Relaxed structures: Fd-3m Si(111) on Pnma Cd2GeAs4(100)

8 cells of Si(111) on 1 of Cd2GeAs4(100), with [10-1] along [010]; the film is strained by −3.4% and −4.3% in the plane and +2.2% along its normal. The learned potential PET-MAD placed the film on the substrate, for up to three pairs of terminations. DFT then relaxed up to 6 Å on each side of the interface, with the rest of the substrate held and the rest of the film rigid, and the same atoms of each slab alone.

The interface (As56Cd28Ge14H8Si128), relaxed in r2SCAN+rVV10:
234
Lattice="7.4164 0 0 0 12.7301 0 0 0 64" pbc="T T F"
As 1.854 12.379 6.814
Ge 5.564 5.443 6.987
As 1.857 5.374 7.1
As 3.788 8.623 7.423
As 7.34 8.62 7.42
Cd 0.331 1.641 7.715
Cd 3.379 1.635 7.72
As 3.714 4.215 8.18
As 7.415 4.215 8.179
Ge 1.857 7.505 8.387
Cd 0.101 11.1 8.455
Cd 3.604 11.102 8.457
As 5.566 0.368 8.593
As 5.563 7.472 8.608
As 1.854 0.993 10.673
Cd 0.178 4.727 10.761
Cd 3.529 4.726 10.762
As 1.855 6.883 10.775
Ge 5.564 1.029 10.896
As 3.794 10.509 11.126
As 7.333 10.507 11.127
As 0.098 2.228 11.788
As 3.61 2.228 11.788
Ge 1.854 11.678 12.039
As 5.562 5.852 12.138
Cd 3.898 8.021 12.129
Cd 7.226 8.021 12.129
As 5.562 11.749 12.291
As 1.854 5.384 14.25
Cd 0.19 1.656 14.412
Cd 3.518 1.656 14.412
As 1.854 12.217 14.403
Ge 5.562 5.313 14.502
As 3.806 8.593 14.753
As 7.318 8.593 14.753
As 0.098 4.137 15.403
As 3.61 4.137 15.403
Ge 1.854 7.417 15.654
Cd 3.898 11.075 15.744
Cd 7.226 11.075 15.744
As 5.562 0.513 15.753
As 5.562 7.346 15.906
As 1.854 0.981 17.865
Cd 0.19 4.71 18.027
Cd 3.518 4.71 18.027
As 1.854 6.878 18.018
Ge 5.562 1.052 18.117
As 3.806 10.502 18.368
As 7.318 10.502 18.368
As 0.098 2.228 19.018
As 3.61 2.228 19.018
Ge 1.854 11.678 19.269
As 5.562 5.852 19.368
Cd 3.898 8.021 19.359
Cd 7.226 8.021 19.359
As 5.562 11.749 19.521
As 1.854 5.384 21.48
Cd 0.19 1.656 21.642
Cd 3.518 1.656 21.642
As 1.854 12.217 21.633
Ge 5.562 5.313 21.732
As 3.806 8.593 21.983
As 7.318 8.593 21.983
As 0.098 4.137 22.633
As 3.61 4.137 22.633
Ge 1.854 7.417 22.884
As 5.562 0.513 22.983
Cd 3.898 11.075 22.974
Cd 7.226 11.075 22.974
As 5.562 7.346 23.137
As 1.854 0.981 25.095
As 1.854 6.878 25.248
Ge 5.562 1.052 25.348
Cd 0.19 4.71 25.257
Cd 3.518 4.71 25.257
As 3.806 10.502 25.598
As 7.318 10.502 25.598
As 0.118 2.234 26.275
As 3.59 2.235 26.274
Cd 3.921 7.987 26.533
Cd 7.203 7.987 26.531
Ge 1.854 11.665 26.455
As 5.561 5.784 26.725
As 5.562 11.745 26.751
As 1.851 12.169 28.768
Cd 0.278 1.649 28.937
Cd 3.425 1.649 28.934
As 1.849 5.542 28.987
Ge 5.558 5.317 29.119
As 3.753 8.749 29.089
As 7.363 8.749 29.088
As 0.111 4.167 30.048
As 3.588 4.167 30.047
Cd 3.933 11.229 30.117
Cd 7.185 11.229 30.116
As 5.559 0.731 30.163
As 5.558 7.554 30.169
Ge 1.849 7.674 30.18
Si 1.848 1.213 32.134
Si 5.557 1.123 32.498
Si 0.03 4.398 32.462
Si 3.666 4.398 32.462
Si 1.848 7.672 32.56
Si 5.556 7.677 32.59
Si 0.004 10.844 32.578
Si 3.692 10.844 32.578
Si 5.556 3.31 33.21
Si 1.848 3.222 33.271
Si 0.001 6.534 33.308
Si 3.695 6.534 33.308
Si 0.103 0.259 33.355
Si 3.594 0.26 33.355
Si 1.848 9.796 33.398
Si 5.556 9.828 33.413
Si 1.848 3.367 35.637
Si 5.556 3.357 35.611
Si 0.004 0.212 35.684
Si 3.692 0.212 35.684
Si 3.705 6.548 35.676
Si 7.407 6.548 35.676
Si 1.848 9.739 35.724
Si 5.556 9.731 35.735
Si 3.702 2.332 36.531
Si 7.41 2.332 36.531
Si 1.848 5.484 36.517
Si 5.556 5.474 36.513
Si 3.699 8.674 36.549
Si 7.413 8.674 36.549
Si 1.848 11.881 36.549
Si 5.556 11.887 36.528
Si 3.702 2.319 38.881
Si 7.41 2.319 38.881
Si 1.848 5.502 38.881
Si 5.556 5.502 38.881
Si 3.702 8.684 38.881
Si 7.41 8.684 38.881
Si 1.848 11.867 38.881
Si 5.556 11.867 38.881
Si 1.849 1.265 39.738
Si 5.557 1.265 39.738
Si 3.703 4.447 39.738
Si 7.411 4.447 39.738
Si 1.849 7.63 39.738
Si 5.557 7.63 39.738
Si 3.703 10.812 39.738
Si 7.411 10.812 39.738
Si 1.848 1.258 42.085
Si 5.556 1.258 42.085
Si 3.702 4.441 42.085
Si 7.41 4.441 42.085
Si 1.848 7.623 42.085
Si 5.556 7.623 42.085
Si 3.702 10.806 42.085
Si 7.41 10.806 42.085
Si 3.703 0.204 42.941
Si 7.411 0.204 42.941
Si 1.849 3.386 42.941
Si 5.557 3.386 42.941
Si 3.703 6.569 42.941
Si 7.411 6.569 42.941
Si 1.849 9.751 42.941
Si 5.557 9.751 42.941
Si 3.702 0.197 45.288
Si 7.41 0.197 45.288
Si 1.848 3.38 45.288
Si 5.556 3.38 45.288
Si 3.702 6.562 45.288
Si 7.41 6.562 45.288
Si 1.848 9.745 45.288
Si 5.556 9.745 45.288
Si 3.703 2.326 46.144
Si 7.411 2.326 46.144
Si 1.849 5.508 46.144
Si 5.557 5.508 46.144
Si 3.703 8.691 46.144
Si 7.411 8.691 46.144
Si 1.849 11.873 46.144
Si 5.557 11.873 46.144
Si 3.702 2.319 48.491
Si 7.41 2.319 48.491
Si 1.848 5.502 48.491
Si 5.556 5.502 48.491
Si 3.702 8.684 48.491
Si 7.41 8.684 48.491
Si 1.848 11.867 48.491
Si 5.556 11.867 48.491
Si 1.849 1.265 49.347
Si 5.557 1.265 49.347
Si 3.703 4.447 49.347
Si 7.411 4.447 49.347
Si 1.849 7.63 49.347
Si 5.557 7.63 49.347
Si 3.703 10.812 49.347
Si 7.411 10.812 49.347
Si 1.848 1.262 51.688
Si 5.556 1.262 51.688
Si 3.702 4.445 51.688
Si 7.41 4.445 51.688
Si 1.848 7.627 51.688
Si 5.556 7.627 51.688
Si 3.702 10.81 51.688
Si 7.41 10.81 51.688
Si 3.703 0.208 52.539
Si 7.411 0.208 52.539
Si 1.849 3.391 52.539
Si 5.557 3.391 52.539
Si 3.703 6.573 52.539
Si 7.411 6.573 52.539
Si 1.849 9.756 52.539
Si 5.557 9.756 52.539
Si 3.697 0.202 54.879
Si 7.405 0.202 54.879
Si 1.843 3.385 54.879
Si 5.551 3.385 54.879
Si 3.697 6.567 54.879
Si 7.405 6.567 54.879
Si 1.843 9.75 54.879
Si 5.551 9.75 54.879
Si 3.698 2.331 55.709
Si 7.406 2.331 55.709
Si 1.844 5.514 55.709
Si 5.552 5.514 55.709
Si 3.698 8.696 55.709
Si 7.406 8.696 55.709
Si 1.844 11.879 55.709
Si 5.552 11.879 55.709
H 3.699 2.33 57.202
H 7.407 2.33 57.202
H 1.844 5.512 57.202
H 5.553 5.512 57.202
H 3.699 8.695 57.202
H 7.407 8.695 57.202
H 1.844 11.877 57.202
H 5.553 11.877 57.202

The strained slab of Fd-3m Si(111) alone (H8Si128), relaxed in r2SCAN+rVV10:
136
Lattice="7.4164 0 0 0 12.7301 0 0 0 38.4" pbc="T T F"
Si 1.843 2.33 6.409
Si 5.551 2.33 6.409
Si 1.843 8.695 6.409
Si 5.551 8.695 6.409
Si 3.697 1.215 7.052
Si 7.405 1.215 7.052
Si 3.697 7.58 7.052
Si 7.405 7.58 7.052
Si 1.844 4.085 7.952
Si 5.552 4.085 7.952
Si 3.698 5.482 7.957
Si 7.406 5.482 7.957
Si 1.844 10.451 7.952
Si 5.552 10.45 7.952
Si 3.698 11.847 7.957
Si 7.406 11.847 7.957
Si 3.699 0.069 10.17
Si 7.407 0.069 10.17
Si 1.845 3.356 10.189
Si 5.553 3.356 10.189
Si 3.699 6.434 10.17
Si 7.408 6.434 10.17
Si 1.845 9.721 10.189
Si 5.553 9.721 10.189
Si 7.408 2.25 10.979
Si 3.699 2.25 10.979
Si 3.699 8.615 10.979
Si 7.408 8.615 10.979
Si 1.845 5.449 11.107
Si 5.554 5.449 11.107
Si 1.845 11.814 11.107
Si 5.554 11.814 11.107
Si 3.702 2.311 13.395
Si 7.41 2.311 13.395
Si 1.848 5.494 13.395
Si 5.556 5.494 13.395
Si 3.702 8.676 13.395
Si 7.41 8.676 13.395
Si 1.848 11.859 13.395
Si 5.556 11.859 13.395
Si 1.848 1.257 14.251
Si 5.556 1.257 14.251
Si 3.702 4.44 14.251
Si 7.41 4.44 14.251
Si 1.848 7.622 14.251
Si 5.556 7.622 14.251
Si 3.702 10.805 14.251
Si 7.41 10.805 14.251
Si 1.848 1.251 16.598
Si 5.556 1.251 16.598
Si 3.702 4.433 16.598
Si 7.41 4.433 16.598
Si 1.848 7.616 16.598
Si 5.556 7.616 16.598
Si 3.702 10.798 16.598
Si 7.41 10.798 16.598
Si 3.702 0.196 17.455
Si 7.41 0.196 17.455
Si 1.848 3.379 17.455
Si 5.556 3.379 17.455
Si 3.702 6.561 17.455
Si 7.41 6.561 17.455
Si 1.848 9.744 17.455
Si 5.556 9.744 17.455
Si 3.702 0.19 19.802
Si 7.41 0.19 19.802
Si 1.848 3.372 19.802
Si 5.556 3.372 19.802
Si 3.702 6.555 19.802
Si 7.41 6.555 19.802
Si 1.848 9.737 19.802
Si 5.556 9.737 19.802
Si 3.702 2.318 20.658
Si 7.41 2.318 20.658
Si 1.848 5.5 20.658
Si 5.556 5.5 20.658
Si 3.702 8.683 20.658
Si 7.41 8.683 20.658
Si 1.848 11.866 20.658
Si 5.556 11.866 20.658
Si 3.702 2.311 23.005
Si 7.41 2.311 23.005
Si 1.848 5.494 23.005
Si 5.556 5.494 23.005
Si 3.702 8.676 23.005
Si 7.41 8.676 23.005
Si 1.848 11.859 23.005
Si 5.556 11.859 23.005
Si 1.848 1.257 23.861
Si 5.556 1.257 23.861
Si 3.702 4.44 23.861
Si 7.41 4.44 23.861
Si 1.848 7.622 23.861
Si 5.556 7.622 23.861
Si 3.702 10.805 23.861
Si 7.41 10.805 23.861
Si 1.848 1.255 26.201
Si 5.556 1.255 26.201
Si 3.702 4.437 26.201
Si 7.41 4.437 26.201
Si 1.848 7.62 26.201
Si 5.556 7.62 26.201
Si 3.702 10.802 26.201
Si 7.41 10.802 26.201
Si 3.702 0.201 27.053
Si 7.41 0.201 27.053
Si 1.848 3.383 27.053
Si 5.556 3.383 27.053
Si 3.702 6.566 27.053
Si 7.41 6.566 27.053
Si 1.848 9.748 27.053
Si 5.556 9.748 27.053
Si 3.697 0.195 29.393
Si 7.405 0.195 29.393
Si 1.843 3.377 29.393
Si 5.551 3.377 29.393
Si 3.697 6.56 29.393
Si 7.405 6.56 29.393
Si 1.843 9.742 29.393
Si 5.551 9.742 29.393
Si 3.697 2.323 30.223
Si 7.405 2.323 30.223
Si 1.843 5.506 30.223
Si 5.551 5.506 30.223
Si 3.697 8.688 30.223
Si 7.405 8.688 30.223
Si 1.843 11.871 30.223
Si 5.551 11.871 30.223
H 3.698 2.322 31.716
H 7.406 2.322 31.716
H 1.844 5.505 31.716
H 5.552 5.505 31.716
H 3.698 8.687 31.716
H 7.406 8.687 31.716
H 1.844 11.87 31.716
H 5.552 11.87 31.716
